Relaxed structures from a DFT study of the Co vacancy on Si-terminated fluorite CoSi2(311)

They can include metastable forms and reference structures, such as a clean host or a free molecule. Learned potentials proposed many of the starting structures, and made any amorphous part.

A slab (Co24Si60), relaxed in r2SCAN with the first 35 atoms held:
84
Lattice="9.3966 -6.233 0 9.3966 6.233 0 0 0 24" pbc="T T F"
Si 1.879 0.567 6.5
Si 5.638 0.567 6.5
Si 9.397 0.567 6.5
Si 13.155 0.567 6.5
Si 16.914 0.567 6.5
Si 3.759 -1.133 7.301
Si 7.517 -1.133 7.301
Si 11.276 -1.133 7.301
Si 15.035 -1.133 7.301
Si 9.397 5.1 7.301
Co 9.397 -5.1 7.702
Co 3.759 1.133 7.702
Co 7.517 1.133 7.702
Co 11.276 1.133 7.702
Co 15.035 1.133 7.702
Si 5.638 -2.833 8.103
Si 9.397 -2.833 8.103
Si 13.155 -2.833 8.103
Si 7.517 3.4 8.103
Si 11.276 3.4 8.103
Si 7.517 -4.533 8.904
Si 11.276 -4.533 8.904
Si 5.638 1.7 8.904
Si 9.397 1.7 8.904
Si 13.155 1.7 8.904
Co 3.759 -2.267 9.305
Co 7.517 -2.267 9.305
Co 11.276 -2.267 9.305
Co 15.035 -2.267 9.305
Co 9.397 3.966 9.305
Si 0 0 9.705
Si 3.759 0 9.705
Si 7.517 0 9.705
Si 11.276 0 9.705
Si 15.035 0 9.705
Si 11.281 4.529 10.439
Si 5.635 -1.667 10.486
Si 13.156 -1.692 10.469
Si 7.523 4.54 10.523
Si 9.398 -1.735 10.565
Co 9.381 0.536 10.924
Co 1.872 0.582 10.877
Co 5.646 0.618 10.924
Co 13.15 0.56 10.904
Co 16.912 0.575 10.923
Si 7.513 -3.376 11.319
Si 11.285 -3.371 11.323
Si 9.408 2.815 11.311
Si 13.162 2.817 11.275
Si 5.73 2.891 11.354
Si 9.402 -5.088 11.99
Si 11.268 1.119 12.098
Si 15.014 1.135 12.117
Si 3.749 1.156 12.112
Si 7.531 1.184 12.122
Co 13.199 -2.811 12.449
Co 11.311 3.404 12.443
Co 5.609 -2.803 12.47
Co 9.411 -2.911 12.704
Si 1.964 -0.61 12.714
Co 7.657 3.562 12.666
Si 5.537 -0.552 12.885
Si 9.366 -0.597 12.927
Si 13.135 -0.565 12.9
Si 16.93 -0.404 12.993
Si 3.757 -2.228 13.75
Si 7.455 -2.219 13.682
Si 15 -2.253 13.795
Si 11.332 -2.226 13.776
Si 9.592 4.134 13.864
Co 7.423 0.005 14.116
Co 3.574 0.041 14.194
Co 11.234 0.045 14.152
Co 15.024 -0.006 14.152
Si 9.283 -4.528 14.33
Si 7.457 2.224 14.44
Si 3.681 2.297 14.406
Si 11.214 2.279 14.382
Si 14.918 2.322 14.451
Si 1.35 -0.085 14.922
Si 5.524 0.548 15.118
Si 9.326 0.639 15.132
Si 13.132 0.632 15.127
Si 16.697 0.954 15.301

A slab (Co24Si60), relaxed in r2SCAN with the first 35 atoms held:
84
Lattice="9.3966 -6.233 0 9.3966 6.233 0 0 0 24" pbc="T T F"
Si 1.879 0.567 6.5
Si 5.638 0.567 6.5
Si 9.397 0.567 6.5
Si 13.155 0.567 6.5
Si 16.914 0.567 6.5
Si 3.759 -1.133 7.301
Si 7.517 -1.133 7.301
Si 11.276 -1.133 7.301
Si 15.035 -1.133 7.301
Si 9.397 5.1 7.301
Co 9.397 -5.1 7.702
Co 3.759 1.133 7.702
Co 7.517 1.133 7.702
Co 11.276 1.133 7.702
Co 15.035 1.133 7.702
Si 5.638 -2.833 8.103
Si 9.397 -2.833 8.103
Si 13.155 -2.833 8.103
Si 7.517 3.4 8.103
Si 11.276 3.4 8.103
Si 7.517 -4.533 8.904
Si 11.276 -4.533 8.904
Si 5.638 1.7 8.904
Si 9.397 1.7 8.904
Si 13.155 1.7 8.904
Co 3.759 -2.267 9.305
Co 7.517 -2.267 9.305
Co 11.276 -2.267 9.305
Co 15.035 -2.267 9.305
Co 9.397 3.966 9.305
Si 0 0 9.705
Si 3.759 0 9.705
Si 7.517 0 9.705
Si 11.276 0 9.705
Si 15.035 0 9.705
Si 5.635 -1.69 10.493
Si 9.397 -1.721 10.547
Si 13.158 -1.69 10.493
Si 7.506 4.544 10.473
Si 11.287 4.543 10.476
Co 9.397 0.548 10.917
Co 1.87 0.574 10.918
Co 5.638 0.579 10.906
Co 13.156 0.58 10.906
Co 16.923 0.574 10.917
Si 7.516 -3.375 11.317
Si 11.278 -3.376 11.317
Si 5.652 2.845 11.303
Si 9.397 2.821 11.297
Si 13.14 2.846 11.306
Si 9.397 -5.095 12.027
Si 3.76 1.135 12.107
Si 7.515 1.147 12.093
Si 11.278 1.146 12.094
Si 15.034 1.136 12.107
Co 5.622 -2.814 12.489
Co 13.172 -2.815 12.49
Co 7.529 3.451 12.483
Co 11.262 3.452 12.492
Co 9.396 -2.857 12.658
Si 5.604 -0.556 12.889
Si 9.397 -0.56 12.914
Si 13.192 -0.557 12.888
Si 1.814 -0.516 12.93
Si 16.981 -0.518 12.93
Si 3.76 -2.253 13.748
Si 15.036 -2.251 13.746
Si 7.469 -2.182 13.706
Si 11.324 -2.185 13.705
Si 9.392 3.987 13.719
Co 3.677 -0.021 14.122
Co 15.118 -0.018 14.122
Co 7.49 0.058 14.144
Co 11.306 0.052 14.141
Si 9.399 -4.371 14.327
Si 3.764 2.28 14.448
Si 7.536 2.287 14.401
Si 11.26 2.279 14.401
Si 15.033 2.282 14.448
Si 5.572 0.612 15.121
Si 9.399 0.604 15.136
Si 13.221 0.611 15.12
Si 1.921 0.822 15.211
Si 16.877 0.819 15.208

A slab (Co24Si60), relaxed in r2SCAN with the first 35 atoms held:
84
Lattice="9.3966 -6.233 0 9.3966 6.233 0 0 0 24" pbc="T T F"
Si 1.879 0.567 6.5
Si 5.638 0.567 6.5
Si 9.397 0.567 6.5
Si 13.155 0.567 6.5
Si 16.914 0.567 6.5
Si 3.759 -1.133 7.301
Si 7.517 -1.133 7.301
Si 11.276 -1.133 7.301
Si 15.035 -1.133 7.301
Si 9.397 5.1 7.301
Co 9.397 -5.1 7.702
Co 3.759 1.133 7.702
Co 7.517 1.133 7.702
Co 11.276 1.133 7.702
Co 15.035 1.133 7.702
Si 5.638 -2.833 8.103
Si 9.397 -2.833 8.103
Si 13.155 -2.833 8.103
Si 7.517 3.4 8.103
Si 11.276 3.4 8.103
Si 7.517 -4.533 8.904
Si 11.276 -4.533 8.904
Si 5.638 1.7 8.904
Si 9.397 1.7 8.904
Si 13.155 1.7 8.904
Co 3.759 -2.267 9.305
Co 7.517 -2.267 9.305
Co 11.276 -2.267 9.305
Co 15.035 -2.267 9.305
Co 9.397 3.966 9.305
Si 0 0 9.705
Si 3.759 0 9.705
Si 7.517 0 9.705
Si 11.276 0 9.705
Si 15.035 0 9.705
Si 11.272 4.516 10.441
Si 5.648 -1.663 10.455
Si 13.158 -1.705 10.542
Si 7.52 4.552 10.458
Si 9.393 -1.74 10.562
Co 1.882 0.544 10.925
Co 9.401 0.513 10.913
Co 5.651 0.605 10.913
Co 13.142 0.574 10.921
Co 16.914 0.611 10.888
Si 11.269 -3.364 11.332
Si 7.48 -3.344 11.341
Si 9.417 2.773 11.253
Si 13.063 2.84 11.314
Si 5.69 2.876 11.33
Si 9.377 -5.066 12.012
Si 3.78 1.153 12.025
Si 7.545 1.169 12.114
Si 11.253 1.179 12.103
Si 15.022 1.199 12.079
Co 5.538 -2.725 12.46
Co 7.637 3.465 12.479
Co 11.18 3.502 12.496
Co 13.164 -2.848 12.642
Co 9.383 -2.881 12.709
Si 16.893 -0.556 12.776
Si 9.374 -0.566 12.933
Si 5.603 -0.478 12.929
Si 13.186 -0.539 12.916
Si 1.854 -0.378 12.924
Si 15.091 -2.188 13.66
Si 11.289 -2.112 13.685
Si 3.809 -2.303 13.832
Si 7.452 -2.224 13.774
Co 7.45 0.035 14.137
Co 15.129 0.079 14.115
Co 11.286 0.128 14.165
Si 3.719 1.847 14.333
Si 9.058 4.295 14.323
Si 9.474 -4.502 14.36
Si 15.094 2.32 14.414
Si 11.2 2.333 14.511
Si 7.565 2.373 14.5
Co 11.268 4.557 14.68
Si 17.202 0.144 15.025
Si 9.343 0.613 15.141
Si 13.232 0.716 15.067
Si 1.952 0.533 15.186
Si 5.727 0.968 15.192

A slab (Co24Si60), relaxed in r2SCAN with the first 35 atoms held:
84
Lattice="9.3966 -6.233 0 9.3966 6.233 0 0 0 24" pbc="T T F"
Si 1.879 0.567 6.5
Si 5.638 0.567 6.5
Si 9.397 0.567 6.5
Si 13.155 0.567 6.5
Si 16.914 0.567 6.5
Si 3.759 -1.133 7.301
Si 7.517 -1.133 7.301
Si 11.276 -1.133 7.301
Si 15.035 -1.133 7.301
Si 9.397 5.1 7.301
Co 9.397 -5.1 7.702
Co 3.759 1.133 7.702
Co 7.517 1.133 7.702
Co 11.276 1.133 7.702
Co 15.035 1.133 7.702
Si 5.638 -2.833 8.103
Si 9.397 -2.833 8.103
Si 13.155 -2.833 8.103
Si 7.517 3.4 8.103
Si 11.276 3.4 8.103
Si 7.517 -4.533 8.904
Si 11.276 -4.533 8.904
Si 5.638 1.7 8.904
Si 9.397 1.7 8.904
Si 13.155 1.7 8.904
Co 3.759 -2.267 9.305
Co 7.517 -2.267 9.305
Co 11.276 -2.267 9.305
Co 15.035 -2.267 9.305
Co 9.397 3.966 9.305
Si 0 0 9.705
Si 3.759 0 9.705
Si 7.517 0 9.705
Si 11.276 0 9.705
Si 15.035 0 9.705
Si 5.645 -1.679 10.472
Si 9.395 -1.72 10.548
Si 13.157 -1.72 10.548
Si 11.276 4.516 10.455
Si 7.51 4.554 10.472
Co 9.402 0.548 10.918
Co 13.15 0.548 10.918
Co 1.879 0.559 10.917
Co 5.641 0.599 10.905
Co 16.911 0.6 10.904
Si 7.496 -3.362 11.322
Si 11.276 -3.361 11.323
Si 9.43 2.817 11.293
Si 13.122 2.817 11.293
Si 5.659 2.871 11.322
Si 9.382 -5.09 12.027
Si 3.773 1.143 12.027
Si 7.526 1.165 12.092
Si 11.276 1.168 12.106
Si 15.026 1.166 12.091
Co 5.583 -2.762 12.477
Co 7.571 3.47 12.478
Co 11.275 3.465 12.495
Co 9.401 -2.864 12.662
Co 13.151 -2.863 12.662
Si 9.382 -0.553 12.918
Si 13.171 -0.553 12.918
Si 5.57 -0.503 12.904
Si 16.982 -0.504 12.903
Si 1.878 -0.446 12.877
Si 7.469 -2.213 13.677
Si 15.083 -2.212 13.676
Si 11.276 -2.12 13.701
Si 3.813 -2.25 13.799
Si 9.342 3.984 13.799
Co 7.429 0.004 14.1
Co 15.124 0.005 14.1
Co 11.277 0.115 14.18
Si 9.475 -4.401 14.342
Si 3.684 1.831 14.342
Si 7.542 2.31 14.454
Si 11.276 2.318 14.502
Si 15.011 2.311 14.454
Co 11.276 4.568 14.699
Si 9.317 0.634 15.113
Si 13.236 0.634 15.113
Si 1.881 0.529 15.17
Si 5.688 0.88 15.162
Si 16.867 0.88 15.159

A slab (Co24Si60), relaxed in r2SCAN with the first 35 atoms held:
84
Lattice="9.3966 -6.233 0 9.3966 6.233 0 0 0 24" pbc="T T F"
Si 1.879 0.567 6.5
Si 5.638 0.567 6.5
Si 9.397 0.567 6.5
Si 13.155 0.567 6.5
Si 16.914 0.567 6.5
Si 3.759 -1.133 7.301
Si 7.517 -1.133 7.301
Si 11.276 -1.133 7.301
Si 15.035 -1.133 7.301
Si 9.397 5.1 7.301
Co 9.397 -5.1 7.702
Co 3.759 1.133 7.702
Co 7.517 1.133 7.702
Co 11.276 1.133 7.702
Co 15.035 1.133 7.702
Si 5.638 -2.833 8.103
Si 9.397 -2.833 8.103
Si 13.155 -2.833 8.103
Si 7.517 3.4 8.103
Si 11.276 3.4 8.103
Si 7.517 -4.533 8.904
Si 11.276 -4.533 8.904
Si 5.638 1.7 8.904
Si 9.397 1.7 8.904
Si 13.155 1.7 8.904
Co 3.759 -2.267 9.305
Co 7.517 -2.267 9.305
Co 11.276 -2.267 9.305
Co 15.035 -2.267 9.305
Co 9.397 3.966 9.305
Si 0 0 9.705
Si 3.759 0 9.705
Si 7.517 0 9.705
Si 11.276 0 9.705
Si 15.035 0 9.705
Si 5.639 -1.669 10.439
Si 11.276 4.516 10.423
Si 7.516 4.564 10.439
Si 9.391 -1.725 10.558
Si 13.161 -1.725 10.558
Co 1.879 0.531 10.935
Co 9.409 0.54 10.921
Co 13.143 0.54 10.921
Co 5.645 0.61 10.892
Co 16.907 0.61 10.892
Si 11.276 -3.368 11.339
Si 7.473 -3.347 11.34
Si 9.458 2.812 11.295
Si 13.094 2.812 11.295
Si 5.683 2.886 11.34
Si 9.372 -5.059 12.01
Si 3.783 1.174 12.009
Si 7.543 1.201 12.105
Si 11.276 1.198 12.104
Si 15.009 1.201 12.105
Co 5.534 -2.752 12.442
Co 7.622 3.481 12.443
Co 11.275 3.534 12.471
Co 9.38 -2.865 12.695
Co 13.173 -2.865 12.695
Si 5.697 -0.553 12.788
Si 16.855 -0.554 12.787
Si 9.358 -0.546 12.937
Si 13.195 -0.547 12.937
Si 1.879 -0.303 12.977
Si 11.276 -2.095 13.677
Si 7.464 -2.193 13.761
Si 15.089 -2.193 13.761
Co 7.441 0.12 14.159
Co 11.277 0.143 14.161
Co 15.112 0.121 14.159
Si 9.444 -4.495 14.35
Si 4.11 -1.966 14.314
Si 3.715 1.738 14.35
Si 9.046 4.266 14.314
Si 7.47 2.398 14.459
Si 11.277 2.359 14.501
Si 15.082 2.398 14.459
Co 11.277 4.548 14.657
Si 5.351 0.124 15.025
Si 17.203 0.124 15.023
Si 9.339 0.695 15.099
Si 13.214 0.694 15.099
Si 1.881 0.544 15.225

A slab (Co24Si60), relaxed in r2SCAN with the first 35 atoms held:
84
Lattice="9.3966 -6.233 0 9.3966 6.233 0 0 0 24" pbc="T T F"
Si 1.879 0.567 6.5
Si 5.638 0.567 6.5
Si 9.397 0.567 6.5
Si 13.155 0.567 6.5
Si 16.914 0.567 6.5
Si 3.759 -1.133 7.301
Si 7.517 -1.133 7.301
Si 11.276 -1.133 7.301
Si 15.035 -1.133 7.301
Si 9.397 5.1 7.301
Co 9.397 -5.1 7.702
Co 3.759 1.133 7.702
Co 7.517 1.133 7.702
Co 11.276 1.133 7.702
Co 15.035 1.133 7.702
Si 5.638 -2.833 8.103
Si 9.397 -2.833 8.103
Si 13.155 -2.833 8.103
Si 7.517 3.4 8.103
Si 11.276 3.4 8.103
Si 7.517 -4.533 8.904
Si 11.276 -4.533 8.904
Si 5.638 1.7 8.904
Si 9.397 1.7 8.904
Si 13.155 1.7 8.904
Co 3.759 -2.267 9.305
Co 7.517 -2.267 9.305
Co 11.276 -2.267 9.305
Co 15.035 -2.267 9.305
Co 9.397 3.966 9.305
Si 0 0 9.705
Si 3.759 0 9.705
Si 7.517 0 9.705
Si 11.276 0 9.705
Si 15.035 0 9.705
Si 5.635 -1.682 10.477
Si 9.397 -1.732 10.535
Si 13.153 -1.696 10.487
Si 7.513 4.53 10.502
Si 11.274 4.53 10.483
Co 9.392 0.539 10.915
Co 1.877 0.576 10.906
Co 5.637 0.581 10.91
Co 13.159 0.564 10.906
Co 16.93 0.565 10.941
Si 7.503 -3.387 11.294
Si 11.272 -3.38 11.311
Si 9.388 2.808 11.286
Si 13.144 2.827 11.292
Si 5.652 2.851 11.314
Si 9.416 -5.143 12.121
Si 3.757 1.14 12.117
Si 7.512 1.126 12.113
Si 11.276 1.1 12.104
Si 15.036 1.129 12.111
Co 5.614 -2.822 12.456
Co 13.158 -2.805 12.484
Co 7.529 3.434 12.531
Co 11.268 3.39 12.481
Co 9.376 -2.898 12.584
Si 1.964 -0.595 12.823
Si 5.599 -0.568 12.88
Si 9.394 -0.6 12.895
Si 13.191 -0.561 12.891
Si 16.935 -0.553 12.924
Si 3.752 -2.267 13.793
Si 11.29 -2.275 13.794
Si 15.011 -2.25 13.79
Si 7.456 -2.241 13.751
Si 9.415 3.793 13.756
Co 3.741 0.006 14.133
Co 7.492 0.002 14.149
Co 11.294 -0.02 14.14
Co 15.113 0.053 14.177
Si 0.224 -0.145 14.435
Si 7.444 2.226 14.418
Si 11.326 2.217 14.403
Si 3.772 2.257 14.402
Si 15.013 2.311 14.405
Si 9.352 -3.932 14.567
Si 5.596 0.496 15.165
Si 9.402 0.519 15.151
Si 13.185 0.479 15.173
Si 16.936 0.695 15.325

A slab (Co24Si60), relaxed in r2SCAN with the first 35 atoms held:
84
Lattice="9.3966 -6.233 0 9.3966 6.233 0 0 0 24" pbc="T T F"
Si 1.879 0.567 6.5
Si 5.638 0.567 6.5
Si 9.397 0.567 6.5
Si 13.155 0.567 6.5
Si 16.914 0.567 6.5
Si 3.759 -1.133 7.301
Si 7.517 -1.133 7.301
Si 11.276 -1.133 7.301
Si 15.035 -1.133 7.301
Si 9.397 5.1 7.301
Co 9.397 -5.1 7.702
Co 3.759 1.133 7.702
Co 7.517 1.133 7.702
Co 11.276 1.133 7.702
Co 15.035 1.133 7.702
Si 5.638 -2.833 8.103
Si 9.397 -2.833 8.103
Si 13.155 -2.833 8.103
Si 7.517 3.4 8.103
Si 11.276 3.4 8.103
Si 7.517 -4.533 8.904
Si 11.276 -4.533 8.904
Si 5.638 1.7 8.904
Si 9.397 1.7 8.904
Si 13.155 1.7 8.904
Co 3.759 -2.267 9.305
Co 7.517 -2.267 9.305
Co 11.276 -2.267 9.305
Co 15.035 -2.267 9.305
Co 9.397 3.966 9.305
Si 0 0 9.705
Si 3.759 0 9.705
Si 7.517 0 9.705
Si 11.276 0 9.705
Si 15.035 0 9.705
Si 11.279 4.517 10.445
Si 5.636 -1.682 10.488
Si 9.401 -1.722 10.522
Si 13.152 -1.695 10.484
Si 7.518 4.543 10.501
Co 9.381 0.54 10.919
Co 1.874 0.576 10.871
Co 5.635 0.59 10.937
Co 13.154 0.565 10.902
Co 16.931 0.575 10.92
Si 7.502 -3.381 11.31
Si 11.289 -3.381 11.311
Si 9.406 2.806 11.296
Si 13.153 2.826 11.303
Si 5.694 2.869 11.335
Si 9.419 -5.121 12.112
Si 3.735 1.14 12.113
Si 11.273 1.116 12.099
Si 15.026 1.148 12.104
Si 7.52 1.159 12.122
Co 5.606 -2.785 12.515
Co 13.189 -2.816 12.479
Co 11.278 3.399 12.474
Co 9.407 -2.876 12.563
Co 7.613 3.481 12.563
Si 1.957 -0.622 12.693
Si 9.35 -0.579 12.921
Si 13.166 -0.561 12.894
Si 5.549 -0.537 12.924
Si 16.85 -0.517 12.897
Si 7.493 -2.167 13.643
Si 3.75 -2.255 13.799
Si 11.282 -2.271 13.82
Si 15.016 -2.254 13.816
Si 9.498 4.077 13.81
Co 11.252 -0.005 14.124
Co 15.022 0.018 14.113
Co 3.502 0.026 14.201
Co 7.412 0.101 14.208
Si 15.061 2.248 14.432
Si 3.676 2.274 14.392
Si 7.444 2.296 14.42
Si 11.267 2.252 14.415
Si 9.372 -4.08 14.477
Si 1.064 -0.014 14.763
Si 13.146 0.603 15.131
Si 9.389 0.657 15.124
Si 5.442 0.534 15.152
Si 7.503 -3.26 15.774

A slab (Co24Si60), relaxed in r2SCAN with the first 35 atoms held:
84
Lattice="9.3966 -6.233 0 9.3966 6.233 0 0 0 24" pbc="T T F"
Si 1.879 0.567 6.5
Si 5.638 0.567 6.5
Si 9.397 0.567 6.5
Si 13.155 0.567 6.5
Si 16.914 0.567 6.5
Si 3.759 -1.133 7.301
Si 7.517 -1.133 7.301
Si 11.276 -1.133 7.301
Si 15.035 -1.133 7.301
Si 9.397 5.1 7.301
Co 9.397 -5.1 7.702
Co 3.759 1.133 7.702
Co 7.517 1.133 7.702
Co 11.276 1.133 7.702
Co 15.035 1.133 7.702
Si 5.638 -2.833 8.103
Si 9.397 -2.833 8.103
Si 13.155 -2.833 8.103
Si 7.517 3.4 8.103
Si 11.276 3.4 8.103
Si 7.517 -4.533 8.904
Si 11.276 -4.533 8.904
Si 5.638 1.7 8.904
Si 9.397 1.7 8.904
Si 13.155 1.7 8.904
Co 3.759 -2.267 9.305
Co 7.517 -2.267 9.305
Co 11.276 -2.267 9.305
Co 15.035 -2.267 9.305
Co 9.397 3.966 9.305
Si 0 0 9.705
Si 3.759 0 9.705
Si 7.517 0 9.705
Si 11.276 0 9.705
Si 15.035 0 9.705
Si 5.647 -1.707 10.466
Si 9.4 -1.721 10.531
Si 13.149 -1.697 10.506
Si 7.513 4.539 10.466
Si 11.271 4.51 10.519
Co 1.889 0.58 10.887
Co 5.62 0.552 10.916
Co 9.403 0.553 10.929
Co 13.147 0.565 10.919
Co 16.931 0.569 10.916
Si 7.518 -3.397 11.308
Si 11.262 -3.376 11.297
Si 5.621 2.826 11.274
Si 9.42 2.819 11.296
Si 13.135 2.821 11.313
Si 9.409 -5.159 12.132
Si 3.769 1.097 12.139
Si 7.507 1.101 12.108
Si 15.046 1.136 12.102
Si 11.272 1.118 12.154
Co 7.491 3.385 12.417
Co 5.637 -2.804 12.463
Co 13.148 -2.838 12.516
Co 9.387 -2.879 12.579
Co 11.286 3.43 12.641
Si 1.897 -0.515 12.785
Si 5.586 -0.559 12.89
Si 9.355 -0.594 12.914
Si 13.16 -0.573 12.902
Si 16.974 -0.593 12.873
Si 15.06 -2.252 13.708
Si 9.261 3.868 13.677
Si 3.859 -2.299 13.758
Si 7.501 -2.296 13.791
Si 11.284 -2.281 13.797
Co 15.102 0.012 14.136
Co 7.388 -0.011 14.173
Co 11.253 -0.042 14.171
Co 9.587 6.053 14.23
Si 9.468 -4.137 14.407
Si 3.777 2.216 14.39
Si 7.496 2.275 14.412
Si 15.08 2.26 14.429
Si 11.185 2.172 14.572
Si 17.023 0.424 15.14
Si 13.175 0.569 15.134
Si 5.565 0.844 15.135
Si 11.309 4.529 15.054
Si 9.329 0.459 15.19

A slab (Co24Si60), relaxed in r2SCAN with the first 35 atoms held:
84
Lattice="9.3966 -6.233 0 9.3966 6.233 0 0 0 24" pbc="T T F"
Si 1.879 0.567 6.5
Si 5.638 0.567 6.5
Si 9.397 0.567 6.5
Si 13.155 0.567 6.5
Si 16.914 0.567 6.5
Si 3.759 -1.133 7.301
Si 7.517 -1.133 7.301
Si 11.276 -1.133 7.301
Si 15.035 -1.133 7.301
Si 9.397 5.1 7.301
Co 9.397 -5.1 7.702
Co 3.759 1.133 7.702
Co 7.517 1.133 7.702
Co 11.276 1.133 7.702
Co 15.035 1.133 7.702
Si 5.638 -2.833 8.103
Si 9.397 -2.833 8.103
Si 13.155 -2.833 8.103
Si 7.517 3.4 8.103
Si 11.276 3.4 8.103
Si 7.517 -4.533 8.904
Si 11.276 -4.533 8.904
Si 5.638 1.7 8.904
Si 9.397 1.7 8.904
Si 13.155 1.7 8.904
Co 3.759 -2.267 9.305
Co 7.517 -2.267 9.305
Co 11.276 -2.267 9.305
Co 15.035 -2.267 9.305
Co 9.397 3.966 9.305
Si 0 0 9.705
Si 3.759 0 9.705
Si 7.517 0 9.705
Si 11.276 0 9.705
Si 15.035 0 9.705
Si 7.517 4.518 10.433
Si 5.646 -1.696 10.465
Si 9.402 -1.71 10.521
Si 13.151 -1.705 10.528
Si 11.271 4.512 10.535
Co 1.863 0.58 10.907
Co 5.624 0.559 10.918
Co 9.415 0.552 10.922
Co 13.147 0.574 10.938
Co 16.93 0.563 10.881
Si 7.535 -3.397 11.279
Si 11.293 -3.375 11.304
Si 5.633 2.823 11.298
Si 9.422 2.81 11.309
Si 13.113 2.84 11.316
Si 3.757 1.093 12.126
Si 7.521 1.121 12.106
Si 15.052 1.126 12.101
Si 9.354 -5.123 12.16
Si 11.274 1.14 12.174
Co 5.664 -2.83 12.434
Co 7.524 3.394 12.428
Co 9.411 -2.871 12.529
Co 13.181 -2.854 12.573
Si 16.84 -0.635 12.711
Co 11.2 3.475 12.7
Si 1.896 -0.502 12.804
Si 5.596 -0.577 12.902
Si 9.417 -0.588 12.913
Si 13.239 -0.581 12.918
Si 3.908 -2.377 13.707
Si 11.264 -2.304 13.818
Si 15.069 -2.285 13.78
Si 7.505 -2.244 13.787
Si 9.203 4.098 13.867
Co 7.487 0.033 14.146
Co 3.611 -0.143 14.226
Co 11.347 -0.049 14.178
Co 15.262 0.025 14.195
Si 3.671 2.116 14.401
Si 7.507 2.293 14.431
Si 15.139 2.25 14.395
Si 9.25 -3.946 14.486
Si 11.425 2.167 14.603
Si 17.546 0.102 14.844
Si 9.417 0.547 15.145
Si 5.576 0.576 15.121
Si 11.378 4.522 15.09
Si 13.29 0.468 15.168

A slab (Co24Si60), relaxed in r2SCAN with the first 35 atoms held:
84
Lattice="9.3966 -6.233 0 9.3966 6.233 0 0 0 24" pbc="T T F"
Si 1.879 0.567 6.5
Si 5.638 0.567 6.5
Si 9.397 0.567 6.5
Si 13.155 0.567 6.5
Si 16.914 0.567 6.5
Si 3.759 -1.133 7.301
Si 7.517 -1.133 7.301
Si 11.276 -1.133 7.301
Si 15.035 -1.133 7.301
Si 9.397 5.1 7.301
Co 9.397 -5.1 7.702
Co 3.759 1.133 7.702
Co 7.517 1.133 7.702
Co 11.276 1.133 7.702
Co 15.035 1.133 7.702
Si 5.638 -2.833 8.103
Si 9.397 -2.833 8.103
Si 13.155 -2.833 8.103
Si 7.517 3.4 8.103
Si 11.276 3.4 8.103
Si 7.517 -4.533 8.904
Si 11.276 -4.533 8.904
Si 5.638 1.7 8.904
Si 9.397 1.7 8.904
Si 13.155 1.7 8.904
Co 3.759 -2.267 9.305
Co 7.517 -2.267 9.305
Co 11.276 -2.267 9.305
Co 15.035 -2.267 9.305
Co 9.397 3.966 9.305
Si 0 0 9.705
Si 3.759 0 9.705
Si 7.517 0 9.705
Si 11.276 0 9.705
Si 15.035 0 9.705
Si 5.641 -1.705 10.423
Si 7.514 4.553 10.41
Si 9.399 -1.699 10.54
Si 11.286 4.533 10.523
Si 13.156 -1.72 10.566
Co 13.149 0.55 10.949
Co 1.855 0.567 10.919
Co 5.617 0.556 10.887
Co 16.918 0.585 10.884
Co 9.43 0.577 10.951
Si 7.525 -3.379 11.303
Si 11.279 -3.359 11.319
Si 5.595 2.833 11.305
Si 9.478 2.847 11.302
Si 13.106 2.831 11.315
Si 3.765 1.154 12.009
Si 9.356 -5.08 12.056
Si 7.51 1.119 12.082
Si 15.055 1.14 12.131
Si 11.306 1.215 12.18
Co 7.517 3.38 12.336
Co 5.614 -2.829 12.383
Co 9.389 -2.856 12.642
Co 13.159 -2.895 12.706
Si 16.86 -0.626 12.747
Co 11.326 3.631 12.742
Si 5.718 -0.621 12.752
Si 13.242 -0.561 12.941
Si 9.379 -0.539 12.946
Si 1.868 -0.313 12.999
Si 11.313 -2.098 13.704
Si 9.216 3.86 13.702
Si 7.467 -2.252 13.76
Si 15.108 -2.245 13.756
Si 4.164 -2.196 13.996
Co 15.236 0.03 14.191
Co 7.377 0.051 14.175
Co 11.326 0.106 14.211
Si 3.34 1.543 14.334
Si 9.827 -4.07 14.395
Si 7.412 2.289 14.363
Si 15.2 2.305 14.445
Si 10.993 2.282 14.613
Si 18.133 -0.242 14.708
Si 5.202 0.065 14.966
Co 1.484 0.425 15.06
Si 11.573 4.499 15.13
Si 9.305 0.523 15.193
Si 13.305 0.457 15.172
